Relaxed surfaces of TaTi2C3 (Immm)

Miller indices refer to the conventional cell with roughly a = 3.1 Å, b = 9.3 Å, c = 4.4 Å. A slab's termination, or an adsorbate's site, needn't be the most stable one. Unless it was free, the lattice is the bulk crystal's, which may come from another functional.

A (130) slab (12 C, 4 Ta and 8 Ti atoms), relaxed in RPBE:
24
Lattice="4.4074 0 0 -2.2037 6.6149 0 0 0 21.5363" pbc="T T F"
C 2.204 0.011 7.43
C 0 2.202 7.423
C 2.204 4.415 7.403
Ti 0 0.006 7.564
Ti 2.204 2.202 7.556
Ta 0 4.425 7.567
C 2.204 2.205 9.649
C 0 4.428 9.645
C 2.204 6.604 9.642
Ti 2.204 0.002 9.687
Ta 0 2.196 9.687
Ti 2.204 4.425 9.708
Ta 0 0.011 11.849
Ti 2.204 2.206 11.849
Ti 0 4.397 11.829
C 2.204 0.002 11.887
C 0 2.218 11.894
C 2.204 4.395 11.891
Ti 2.204 0.006 13.98
Ti 0 2.202 13.972
Ta 2.204 4.397 13.969
C 0 0.006 14.113
C 2.204 2.197 14.107
C 0 4.407 14.133

A (130) slab with H added as an adsorbate (24 C, 1 H, 8 Ta and 16 Ti atoms), relaxed in RPBE with the first 24 atoms held:
49
Lattice="2.2037 6.6149 0 -8.8147 0 0 0 0 21.5363" pbc="T T F"
C -6.611 0.011 6.18
C -2.204 0.011 6.18
C -4.407 2.202 6.173
C 0 2.202 6.173
C -6.611 4.415 6.153
C -2.204 4.415 6.153
Ti -4.407 0.006 6.314
Ti 0 0.006 6.314
Ti -6.611 2.202 6.306
Ti -2.204 2.202 6.306
Ta -4.407 4.425 6.317
Ta 0 4.425 6.317
Ti -6.611 0.002 8.437
Ti -2.204 0.002 8.437
C -6.611 2.205 8.399
Ta -4.407 2.196 8.437
C -2.204 2.205 8.399
Ta 0 2.196 8.437
C -4.407 4.428 8.395
C 0 4.428 8.395
C -6.611 6.604 8.392
C -2.204 6.604 8.392
Ti -6.611 4.425 8.458
Ti -2.204 4.425 8.458
C -6.612 0.002 10.631
Ta -4.412 0.011 10.587
C -2.202 0.005 10.64
Ta 0.006 0.015 10.589
Ti -6.61 2.209 10.58
Ti -2.204 2.202 10.589
C -6.609 4.4 10.635
Ti -4.411 4.397 10.572
C -2.206 4.393 10.646
Ti 0.004 4.393 10.567
C -4.405 2.218 10.651
C -0.003 2.22 10.651
Ti -6.616 0.005 12.721
Ti -4.457 2.204 12.707
Ti 0.051 2.206 12.708
Ta -6.605 4.409 12.71
Ta -2.21 4.448 12.707
Ti 0.007 6.575 12.708
C -8.803 0.004 12.856
C -4.416 0.006 12.868
C -6.611 2.202 12.867
C -4.411 4.42 12.875
C 0.007 4.427 12.88
C -2.2 2.205 12.968
H -2.218 1.915 14.056
